Relaxed structures from a DFT study of the Ga vacancy at the Ga core of the 90° Shockley partial in GaAs (F-43m)

They can include metastable forms and reference structures, such as a clean host or a free molecule. Learned potentials proposed many of the starting structures, and made any amorphous part.

The defect in the dipole's cell (As288Ga287, charge -2, net moment 1 μB), relaxed in r2SCAN:
575
Lattice="19.6274 -19.6999 0.0151 21.968 19.6999 -0.0305 0 0 16.0337" pbc="T T T"
As 15.689 -13.535 0.014
Ga 18.011 -12.713 0.012
As 10.984 -10.26 0.024
As 17.972 -10.25 0.011
Ga 20.293 -9.438 0.007
As 20.318 -6.977 0.01
As 27.183 -7.007 -0.001
Ga 22.636 -6.158 0.003
Ga 29.482 -6.22 0.016
Ga 8.604 -6.11 0.014
Ga 15.685 -6.12 0.001
As 29.514 -3.78 -0.001
As 36.214 -3.752 0.008
As 8.533 -3.661 0.017
As 22.746 -3.696 0.002
Ga 3.844 -2.863 0.006
Ga 18.151 -2.86 -0.001
Ga 8.132 0.385 0.032
As 35.454 2.819 0.009
As 7.71 2.863 -0.007
As 21.12 2.867 -0.003
As 14.349 3.025 -0.005
Ga 23.455 3.699 -0.008
Ga 37.764 3.704 -0.007
Ga 16.621 3.764 0.018
As 30.605 6.097 0.026
As 16.714 6.201 0.016
As 23.575 6.156 -0.003
Ga 32.947 6.949 0.006
Ga 12.142 7.015 -0.008
Ga 19.002 7.003 0.005
Ga 25.908 6.968 -0.001
As 12.138 9.441 -0.003
As 25.947 9.43 -0.003
As 19.027 9.452 0.005
Ga 14.433 10.233 0.029
Ga 21.324 10.274 -0.004
Ga 28.274 10.255 0.007
As 21.291 12.729 -0.009
As 28.255 12.719 -0.006
Ga 16.68 13.507 0
Ga 23.596 13.551 -0.013
As 23.5 16.008 -0.024
Ga 18.846 16.814 -0.015
Ga 30.594 3.609 0.072
As 14.402 12.67 0.065
Ga 31.801 -3.003 0.162
Ga 13.841 0.649 0.324
As 32.281 -0.651 0.559
Ga 11.605 0.585 1.358
As 12.25 -3.585 1.877
As 28.734 -0.476 1.949
As 34.692 -0.512 1.908
Ga 24.293 0.42 1.93
As 10.973 2.94 1.904
Ga 6.53 3.745 1.935
Ga 8.72 7.02 1.948
As 22.03 19.282 1.94
As 17.005 -16.82 2.013
Ga 19.312 -15.993 2.006
As 19.189 -13.537 2.009
As 26.066 -13.512 1.982
Ga 14.479 -12.745 2.02
Ga 21.497 -12.725 2
As 14.468 -10.259 2.009
As 21.445 -10.267 2.007
As 28.312 -10.248 1.993
Ga 30.619 -9.485 2.008
Ga 9.821 -9.393 2.03
Ga 16.802 -9.426 2.016
Ga 23.75 -9.448 2.001
As 30.608 -7.061 2.007
As 16.829 -6.956 2.019
As 23.762 -6.992 2.006
As 9.835 -6.905 2.013
Ga 26.064 -6.177 2.001
Ga 12.185 -6.053 1.957
Ga 19.167 -6.148 2.014
As 5.041 -3.673 2.024
As 19.28 -3.685 2.016
As 26.144 -3.721 2
Ga 21.62 -2.861 2.003
Ga 28.448 -2.933 2.001
Ga 35.108 -2.91 2.022
Ga 7.365 -2.794 2.042
Ga 14.674 -2.809 1.998
As 21.929 -0.41 1.982
Ga 4.709 0.416 2.026
Ga 17.48 0.41 2.046
Ga 39.328 0.425 1.961
As 4.272 2.864 1.988
As 17.709 2.871 2.014
As 24.623 2.867 1.986
Ga 34.182 3.551 2.022
Ga 20.008 3.699 2.01
Ga 27.003 3.659 1.991
Ga 13.212 3.818 1.981
As 27.087 6.131 1.997
As 34.111 6.06 2.002
As 13.274 6.245 2.009
As 20.126 6.157 2.007
Ga 29.439 6.935 2.035
Ga 15.572 6.998 2.017
Ga 22.433 6.986 2.004
As 15.584 9.436 2.026
As 22.473 9.446 2.002
As 29.465 9.423 2.011
Ga 17.871 10.258 2.009
Ga 24.788 10.27 2
As 17.834 12.707 2.005
As 24.768 12.731 1.995
Ga 20.122 13.537 1.995
Ga 27.087 13.568 1.997
As 20.018 15.988 1.983
Ga 22.302 16.821 1.973
Ga 32.889 -6.249 2.105
As 15.201 -0.399 2.078
As 7.083 -0.337 2.124
As 31.718 2.748 2.115
As 32.86 -3.821 2.186
Ga 31.012 0.365 2.354
As 11.778 -0.374 3.658
Ga 11.206 -2.758 3.929
Ga 27.61 0.398 3.909
Ga 35.855 0.405 3.882
Ga 9.872 3.811 3.915
As 9.854 6.244 3.949
As 20.459 -16.828 4.015
Ga 22.753 -16.003 4.006
As 15.698 -13.534 4.02
As 22.635 -13.55 4.01
Ga 18.019 -12.713 4.015
Ga 24.926 -12.729 4
As 10.986 -10.272 4.026
As 17.977 -10.251 4.018
As 24.873 -10.28 4.008
Ga 27.164 -9.471 3.999
Ga 13.31 -9.394 4.013
Ga 20.297 -9.439 4.014
As 20.318 -6.979 4.017
As 27.156 -7.038 4.006
As 13.326 -6.91 3.995
Ga 29.464 -6.319 4.006
Ga 22.634 -6.16 4.012
Ga 15.677 -6.108 4.032
Ga 8.68 -6.007 4.02
As 29.459 -3.907 3.989
As 22.736 -3.7 4.01
As 36.246 -3.742 4.019
As 15.771 -3.642 4.047
As 8.71 -3.503 4.017
Ga 3.794 -2.882 4.008
Ga 25.052 -2.879 4.001
Ga 18.146 -2.848 4.03
As 3.47 -0.426 3.971
As 25.303 -0.424 3.984
As 38.22 -0.419 3.966
Ga 1.157 0.416 3.979
Ga 20.844 0.418 4.033
As 28.141 2.82 4.02
As 35.459 2.849 4.014
As 14.287 2.873 3.97
As 21.144 2.87 4.011
As 7.588 3.002 3.975
Ga 16.576 3.686 4.012
Ga 23.476 3.698 3.998
Ga 37.78 3.705 3.987
As 16.68 6.144 4.016
As 23.593 6.161 4.002
Ga 32.948 6.936 4.008
Ga 12.143 7.027 4.006
Ga 18.977 6.967 4.009
Ga 25.925 6.982 3.998
As 19.01 9.421 4.008
As 12.134 9.457 4.012
As 25.971 9.452 3.999
Ga 14.44 10.219 4.035
Ga 21.307 10.253 4.005
Ga 28.304 10.295 4.006
As 21.274 12.709 4
As 28.312 12.778 3.995
Ga 16.692 13.512 4.016
Ga 23.576 13.532 3.994
As 23.464 15.985 3.985
Ga 18.874 16.825 3.99
As 18.5 -0.404 4.095
Ga 14.06 0.398 4.071
Ga 30.58 3.589 4.11
As 30.601 6.081 4.064
As 14.424 12.65 4.064
Ga 31.678 -3.029 4.196
Ga 8.094 0.608 4.214
As 31.168 -0.628 4.706
Ga 10.31 0.606 5.288
As 28.861 -0.614 5.747
As 34.844 -0.457 5.919
As 10.942 2.926 5.901
As 16.993 -16.821 6.031
Ga 19.304 -15.995 6.027
As 19.182 -13.538 6.026
As 26.058 -13.51 6.021
Ga 14.521 -12.7 6.025
Ga 21.492 -12.727 6.022
As 21.441 -10.269 6.022
As 28.313 -10.25 6.004
As 14.489 -10.231 6.019
Ga 23.746 -9.453 6.017
Ga 30.614 -9.468 6.028
Ga 9.821 -9.403 6.027
Ga 16.82 -9.417 6.025
As 16.845 -6.955 6.03
As 23.756 -6.999 6.018
As 30.607 -7.038 6.032
As 9.831 -6.915 6.022
Ga 26.06 -6.2 6.014
Ga 12.176 -6.058 6.017
Ga 19.178 -6.147 6.026
As 26.124 -3.752 6.01
As 5.005 -3.71 6.005
As 19.291 -3.69 6.032
As 12.227 -3.576 6.023
Ga 28.426 -3.014 5.973
Ga 21.627 -2.866 6.021
Ga 35.096 -2.921 6.011
Ga 7.313 -2.825 5.988
As 6.755 -0.415 6.002
As 21.93 -0.415 6.047
Ga 4.485 0.405 6.014
Ga 24.255 0.434 6.01
Ga 39.339 0.426 5.969
As 4.249 2.869 6.002
As 17.684 2.864 6.024
As 24.604 2.878 6.013
Ga 6.513 3.749 6.003
Ga 13.229 3.714 5.978
Ga 19.999 3.685 6.013
Ga 26.968 3.692 5.996
Ga 34.263 3.687 6.034
As 20.116 6.147 6.013
As 34.166 6.15 6.013
As 13.258 6.167 5.994
As 27.074 6.153 6.011
Ga 8.718 7.011 5.965
Ga 15.552 6.966 6.019
Ga 22.428 6.972 6.006
Ga 29.424 6.96 6.039
As 15.573 9.411 6.035
As 22.466 9.431 6.007
As 29.459 9.438 6.017
Ga 17.866 10.232 6.012
Ga 24.782 10.251 6.003
As 17.839 12.678 6.008
As 24.752 12.709 5.997
Ga 20.121 13.53 6.006
Ga 27.069 13.538 5.991
As 20.02 15.984 5.998
Ga 22.303 16.822 5.993
As 22.048 19.286 5.981
Ga 32.904 -6.267 6.08
As 32.876 -3.835 6.14
Ga 14.629 -2.779 6.073
Ga 17.293 0.419 6.094
As 31.927 2.818 6.13
As 14.907 -0.33 6.23
Ga 32.592 0.432 6.393
As 10.172 -0.406 7.548
Ga 10.814 -2.775 7.92
As 25.475 -0.421 7.938
Ga 27.874 0.414 7.873
Ga 35.948 0.383 7.904
Ga 9.883 3.777 7.92
As 20.469 -16.827 8.037
Ga 22.766 -16.005 8.033
As 15.693 -13.532 8.034
As 22.649 -13.546 8.028
Ga 18.016 -12.711 8.033
Ga 24.939 -12.706 8.031
As 10.985 -10.26 8.037
As 24.893 -10.255 8.025
As 17.975 -10.249 8.033
Ga 13.313 -9.404 8.028
Ga 20.296 -9.436 8.028
Ga 27.194 -9.443 8.016
As 20.32 -6.976 8.032
As 27.204 -6.992 8.019
As 13.34 -6.926 8.016
Ga 22.639 -6.157 8.025
Ga 29.507 -6.193 8.03
Ga 8.598 -6.133 8.024
Ga 15.687 -6.121 8.039
As 36.234 -3.782 8.006
As 8.508 -3.681 8.008
As 22.75 -3.696 8.024
As 29.563 -3.736 8.016
Ga 3.818 -2.88 8.023
Ga 18.15 -2.86 8.042
Ga 25.07 -2.865 8.008
As 38.257 -0.43 7.982
Ga 7.901 0.369 7.977
Ga 20.776 0.418 8.038
As 35.464 2.825 8.027
As 7.651 2.854 7.968
As 21.113 2.865 8.028
As 28.182 2.852 7.974
As 14.34 2.986 8.017
Ga 16.617 3.744 8.027
Ga 23.451 3.699 8.016
Ga 37.778 3.709 8.014
As 30.606 6.097 8.037
As 9.846 6.21 7.962
As 16.7 6.184 8.026
As 23.572 6.155 8.017
Ga 12.141 6.991 7.992
Ga 18.993 6.99 8.018
Ga 25.905 6.966 8.017
Ga 32.947 6.952 8.015
As 12.134 9.422 8.001
As 19.018 9.439 8.021
As 25.944 9.427 8.013
Ga 14.431 10.217 8.039
Ga 28.272 10.248 8.021
Ga 21.316 10.26 8.013
As 21.282 12.715 8.011
As 28.247 12.71 8.003
Ga 16.691 13.478 8.008
Ga 23.585 13.536 8.004
As 23.481 15.991 7.997
Ga 18.86 16.804 8.003
As 15.79 -3.66 8.055
As 3.496 -0.423 8.077
As 18.432 -0.411 8.086
Ga 1.162 0.414 8.051
Ga 30.597 3.609 8.08
As 14.406 12.656 8.074
Ga 31.879 -3.007 8.202
Ga 13.798 0.61 8.297
As 32.444 -0.618 8.692
Ga 11.528 0.595 9.281
As 34.72 -0.605 9.778
As 12.179 -3.514 9.933
As 28.766 -0.472 9.937
As 10.976 2.955 9.906
As 17.006 -16.817 10.039
Ga 19.314 -15.99 10.038
As 26.086 -13.554 10.019
As 19.188 -13.536 10.034
Ga 14.479 -12.744 10.038
Ga 21.497 -12.723 10.03
As 14.467 -10.26 10.034
As 21.449 -10.266 10.028
As 28.317 -10.275 10.014
Ga 30.619 -9.502 10.018
Ga 9.82 -9.399 10.042
Ga 16.802 -9.429 10.038
Ga 23.754 -9.446 10.029
As 30.605 -7.075 10.019
As 16.831 -6.959 10.049
As 23.77 -6.99 10.026
As 9.827 -6.913 10.027
Ga 19.168 -6.151 10.037
Ga 26.073 -6.175 10.018
Ga 12.161 -6.01 9.987
As 5.02 -3.696 10.031
As 19.281 -3.69 10.048
As 26.158 -3.718 10.01
Ga 35.108 -3.023 10.026
Ga 21.619 -2.863 10.025
Ga 28.464 -2.93 10.015
Ga 7.343 -2.848 10.047
Ga 14.612 -2.777 10.036
As 21.933 -0.413 10.016
Ga 24.296 0.422 9.952
Ga 39.299 0.428 10.007
As 4.303 2.863 10.02
As 17.666 2.865 10.045
As 24.622 2.867 10.006
Ga 34.166 3.566 10.026
Ga 6.59 3.689 9.997
Ga 19.98 3.689 10.034
Ga 27.003 3.659 10.008
Ga 13.207 3.842 9.983
As 20.109 6.149 10.027
As 27.085 6.13 10.014
As 34.108 6.069 10.014
As 13.268 6.259 10.019
Ga 29.437 6.936 10.048
Ga 8.737 6.985 9.989
Ga 15.57 6.995 10.029
Ga 22.421 6.977 10.022
As 15.582 9.431 10.04
As 22.464 9.436 10.02
As 29.462 9.421 10.025
Ga 17.87 10.252 10.028
Ga 24.781 10.258 10.017
As 17.832 12.7 10.028
As 24.758 12.718 10.012
Ga 20.12 13.529 10.017
Ga 27.077 13.546 10.011
As 20.014 15.982 10.01
Ga 22.298 16.816 10.002
As 21.997 19.275 10.009
Ga 32.892 -6.296 10.122
As 7.069 -0.392 10.118
Ga 4.684 0.413 10.067
Ga 17.328 0.415 10.12
As 31.709 2.767 10.135
As 32.855 -3.868 10.228
As 14.976 -0.35 10.213
Ga 31.025 0.385 10.407
As 11.06 -0.194 11.624
As 38.093 -0.425 11.949
Ga 27.636 0.393 11.912
Ga 35.699 0.407 11.946
As 20.48 -16.827 12.037
Ga 22.78 -16.007 12.034
As 22.646 -13.555 12.031
As 15.685 -13.544 12.037
Ga 18.01 -12.721 12.035
Ga 24.946 -12.75 12.028
As 10.982 -10.267 12.044
As 17.974 -10.26 12.035
As 24.88 -10.296 12.026
Ga 27.171 -9.484 12.017
Ga 13.301 -9.378 12.027
Ga 20.295 -9.445 12.031
As 20.322 -6.986 12.033
As 27.157 -7.049 12.021
As 13.311 -6.887 12.011
Ga 29.465 -6.331 12.023
Ga 22.636 -6.161 12.026
Ga 8.656 -6.06 12.037
Ga 15.665 -6.094 12.048
As 29.453 -3.918 12.004
As 22.744 -3.704 12.022
As 8.643 -3.579 12.028
Ga 3.811 -2.89 12.035
Ga 25.058 -2.879 12.01
Ga 18.118 -2.848 12.047
Ga 11.021 -2.654 11.957
As 3.506 -0.433 12.026
As 25.327 -0.425 11.987
Ga 1.175 0.417 12.02
Ga 20.811 0.417 12.046
Ga 8.41 0.509 12.035
As 28.144 2.82 12.034
As 7.753 2.906 12
As 14.2 2.943 12.023
As 21.128 2.866 12.027
As 35.427 2.855 12.019
Ga 16.526 3.685 12.039
Ga 23.466 3.693 12.014
Ga 37.768 3.696 12.003
As 16.663 6.146 12.038
As 9.885 6.198 11.982
As 23.584 6.155 12.019
Ga 32.945 6.94 12.027
Ga 12.149 7.036 12.033
Ga 18.963 6.964 12.029
Ga 25.918 6.973 12.017
As 19.006 9.421 12.03
As 25.961 9.441 12.017
As 12.135 9.461 12.026
Ga 21.305 10.252 12.025
Ga 28.293 10.277 12.024
As 21.275 12.709 12.022
As 28.292 12.753 12.012
Ga 16.687 13.502 12.04
Ga 23.579 13.531 12.015
As 23.474 15.986 12.006
Ga 18.853 16.822 12.007
As 36.229 -3.748 12.06
As 15.736 -3.629 12.066
As 18.448 -0.403 12.112
Ga 13.615 0.525 12.149
Ga 30.571 3.61 12.131
Ga 10.028 3.752 12.062
As 30.596 6.095 12.079
Ga 14.444 10.208 12.055
As 14.424 12.635 12.089
Ga 31.667 -3.042 12.226
As 31.139 -0.637 12.7
As 28.849 -0.631 13.765
As 16.981 -16.823 14.04
Ga 19.299 -16.003 14.036
As 26.096 -13.56 14.024
As 19.177 -13.545 14.04
Ga 14.513 -12.702 14.041
Ga 21.488 -12.733 14.034
As 21.438 -10.275 14.036
As 28.317 -10.265 14.02
As 14.484 -10.232 14.026
Ga 23.743 -9.457 14.025
Ga 30.614 -9.475 14.048
Ga 16.815 -9.419 14.037
As 16.844 -6.959 14.033
As 23.752 -7.004 14.03
As 9.826 -6.915 14.045
Ga 19.177 -6.151 14.035
Ga 26.054 -6.207 14.026
Ga 12.153 -6.002 14.017
As 26.11 -3.76 14.021
As 5.035 -3.69 14.031
As 19.292 -3.696 14.032
As 12.143 -3.515 14.029
Ga 28.411 -3.033 13.99
Ga 21.629 -2.869 14.028
Ga 35.06 -2.914 14.049
Ga 7.357 -2.823 14.023
As 34.754 -0.456 13.993
As 7.073 -0.37 13.975
As 21.948 -0.42 14.033
Ga 4.703 0.414 13.973
Ga 24.273 0.43 14.01
Ga 39.263 0.419 13.97
As 10.996 2.692 14
As 4.31 2.862 14.007
As 17.656 2.869 14.039
As 24.607 2.875 14.024
Ga 6.603 3.676 14.024
Ga 19.98 3.683 14.026
Ga 26.97 3.687 14.014
Ga 13.121 3.782 14.047
As 20.111 6.147 14.03
As 27.074 6.149 14.027
As 34.16 6.147 14.03
As 13.268 6.218 14.031
Ga 8.745 6.995 13.987
Ga 15.56 6.986 14.048
Ga 22.425 6.973 14.023
As 22.469 9.434 14.025
As 29.457 9.438 14.037
Ga 17.87 10.248 14.035
Ga 24.786 10.256 14.022
As 17.838 12.695 14.037
As 24.764 12.719 14.016
Ga 20.12 13.542 14.023
Ga 27.084 13.55 14.015
As 20.016 15.998 14.014
Ga 22.303 16.827 14.008
As 22.004 19.286 13.98
Ga 9.82 -9.401 14.05
As 30.599 -7.049 14.052
Ga 32.895 -6.277 14.1
Ga 14.547 -2.755 14.071
Ga 17.19 0.431 14.076
As 31.903 2.833 14.14
Ga 34.241 3.682 14.061
Ga 29.422 6.962 14.061
As 15.581 9.427 14.06
As 32.851 -3.851 14.166
As 14.749 -0.293 14.203
Ga 32.471 0.436 14.421
As 10.388 -0.323 15.543
Ga 27.878 0.407 15.9
Ga 9.962 3.779 15.887
As 20.475 -16.831 16.032
Ga 22.774 -16.016 16.024
As 22.651 -13.555 16.03
Ga 24.94 -12.715 16.01
As 24.886 -10.265 16.025
Ga 27.183 -9.45 16.021
Ga 13.312 -9.402 16.031
As 13.339 -6.927 15.999
As 15.789 -3.661 16.018
Ga 25.067 -2.868 16.024
Ga 10.813 -2.667 16.017
As 3.591 -0.402 16.016
As 18.459 -0.411 16.015
As 25.476 -0.425 15.951
As 38.216 -0.427 15.998
Ga 1.213 0.414 16.008
Ga 20.796 0.419 16.009
Ga 35.884 0.359 16.011
As 28.182 2.847 15.993
As 9.86 6.216 15.995
